Relaxed surfaces of ZrTiN2 (R-3m)

Miller indices refer to the conventional cell with roughly a = 3.1 Å, c = 15.4 Å. A slab's termination, or an adsorbate's site, needn't be the most stable one. Unless it was free, the lattice is the bulk crystal's, which may come from another functional.

A (10-14) slab (14 N, 7 Ti and 7 Zr atoms), relaxed in r2SCAN:
28
Lattice="3.1293 0 0 0 6.2398 0 0 0 28.3536" pbc="T T F"
N 0 3.156 7.483
N 0 6.147 7.534
Zr 1.565 1.516 7.604
Ti 1.565 4.671 7.723
N 1.565 4.734 9.715
N 1.565 1.465 9.758
Zr 0 3.096 9.779
Ti 0 6.22 9.773
N 0 0.066 11.928
Ti 1.565 1.555 11.965
N 0 3.038 12.034
Zr 1.565 4.67 11.954
N 1.565 1.626 14.128
Zr 0 0 14.177
Ti 0 3.12 14.177
N 1.565 4.613 14.225
N 0 3.202 16.32
Zr 1.565 1.569 16.399
Ti 1.565 4.685 16.388
N 0 6.173 16.426
Ti 0 0.02 18.581
N 1.565 1.506 18.639
Zr 0 3.144 18.574
N 1.565 4.775 18.596
Ti 1.565 1.569 20.631
Zr 1.565 4.723 20.75
N 0 0.093 20.819
N 0 3.084 20.87

A (20-25) slab (36 N, 18 Ti and 18 Zr atoms), relaxed in r2SCAN:
72
Lattice="6.2586 0 0 -1.5646 11.1318 0 0 0 26.1462" pbc="T T F"
Ti 0.008 7.35 7.758
N 1.446 8.577 7.871
N 4.819 8.574 7.869
Zr 3.134 9.951 8.195
Zr 0.006 10.207 8.243
N -0.032 0.536 8.399
N 3.168 0.536 8.39
Ti 4.697 1.898 8.919
Ti 1.562 1.982 8.947
N 3.124 3.411 8.999
N 0.01 3.374 9.068
Zr 1.57 4.939 9.287
Zr 4.688 4.919 9.315
N 0.001 6.641 9.584
N 3.132 6.548 9.666
Ti 1.643 8.023 9.982
Ti 4.633 8.035 9.951
N 3.134 9.519 10.291
N -0.001 9.555 10.316
Zr 3.145 0.004 10.638
Zr 6.248 0.005 10.645
N 1.566 1.614 10.904
N 4.698 1.624 10.904
Ti -0.007 3.073 11.234
Ti 3.134 3.066 11.225
N 1.556 4.535 11.482
N 4.704 4.53 11.489
Zr 3.133 6.084 11.85
Zr -0.003 6.152 11.751
N 1.574 7.713 12.096
N 4.689 7.703 12.133
Ti 3.15 9.132 12.366
Ti -0.005 9.198 12.464
N 1.562 10.59 12.82
N 4.698 10.595 12.816
Zr 1.568 1.127 13.085
Zr 4.69 1.073 13.061
N -0.004 2.736 13.33
N 3.132 2.741 13.327
Ti 4.699 4.133 13.682
Ti 1.544 4.199 13.781
N 0.005 5.628 14.013
N 3.12 5.618 14.05
Zr 1.561 7.247 14.297
Zr 4.697 7.179 14.395
N -0.01 8.801 14.657
N 3.138 8.796 14.664
Ti 1.56 10.265 14.921
Ti 4.701 10.258 14.912
N 1.561 0.575 15.242
N 4.693 0.586 15.242
Zr 0.011 2.195 15.502
Zr 3.113 2.195 15.509
N 4.695 3.776 15.83
N 1.56 3.812 15.855
Ti 0.061 5.296 16.195
Ti 3.051 5.308 16.164
N 1.562 6.783 16.48
N 4.692 6.69 16.562
Zr 0.006 8.412 16.832
Zr 3.123 8.392 16.859
N 1.57 9.92 17.147
N 4.684 9.957 17.078
Ti 4.696 0.218 17.199
Ti 1.561 0.301 17.227
N 0.032 1.664 17.747
N 3.091 1.663 17.756
Zr 4.688 3.124 17.903
Zr 1.56 3.38 17.952
N -0.125 4.757 18.277
N 3.248 4.754 18.275
Ti 4.686 5.981 18.389

A (20-25) slab (36 N, 18 Ti and 18 Zr atoms), relaxed in r2SCAN:
72
Lattice="6.2586 0 0 -1.5646 11.1318 0 0 0 26.1462" pbc="T T F"
Zr -0.001 0.451 7.467
N 1.469 1.777 7.809
N 4.786 1.784 7.796
Ti 3.132 3.069 8.297
Ti 0.003 3.224 8.371
N 1.569 4.573 8.428
N 4.694 4.575 8.431
Zr 3.133 6.104 8.814
Zr -0.002 6.152 8.821
N 1.567 7.747 8.992
N 4.688 7.718 8.994
Ti 0.039 9.113 9.503
Ti 3.081 9.118 9.51
N 4.694 10.612 9.483
N 1.569 10.578 9.717
Zr 1.61 1.011 9.922
Zr 4.659 1.022 9.899
N 3.129 2.689 10.245
N 0 2.703 10.268
Ti 1.567 4.187 10.618
Ti 4.69 4.187 10.626
N -0.002 5.614 10.938
N 3.13 5.618 10.933
Zr 1.561 7.211 11.249
Zr 4.697 7.21 11.242
N -0.007 8.828 11.518
N 3.138 8.826 11.504
Ti 4.686 10.304 11.727
Ti 1.571 10.277 11.89
N 1.565 0.587 12.146
N 4.699 0.58 12.171
Zr 0 2.19 12.43
Zr 3.142 2.177 12.411
N 1.568 3.802 12.716
N 4.696 3.801 12.719
Ti 3.128 5.244 13.052
Ti 0.001 5.27 13.094
N 1.561 6.712 13.43
N 4.691 6.713 13.427
Zr -0.013 8.337 13.735
Zr 3.13 8.325 13.716
N 1.565 9.927 14
N 4.689 9.935 13.976
Ti 1.559 0.237 14.256
Ti 4.702 0.21 14.419
N -0.008 1.688 14.642
N 3.137 1.686 14.629
Zr 1.568 3.303 14.897
Zr 4.691 3.304 14.905
N -0.001 4.897 15.213
N 3.131 4.9 15.208
Ti 1.562 6.327 15.528
Ti 4.698 6.327 15.52
N 0 7.825 15.901
N 3.129 7.811 15.878
Zr 1.52 9.503 16.224
Zr 4.729 9.492 16.247
N -0.004 11.068 16.429
Ti 0.048 1.396 16.636
Ti 3.091 1.401 16.643
N 3.129 11.034 16.663
N 1.562 2.768 17.155
N 4.7 2.796 17.152
Zr -0.004 4.41 17.332
Zr 3.132 4.362 17.325
N 1.56 5.941 17.718
N 4.694 5.939 17.715
Ti 3.126 7.29 17.775
Ti -0.002 7.445 17.849
N 1.66 8.737 18.338
N 4.602 8.73 18.351
Zr 3.13 10.063 18.679
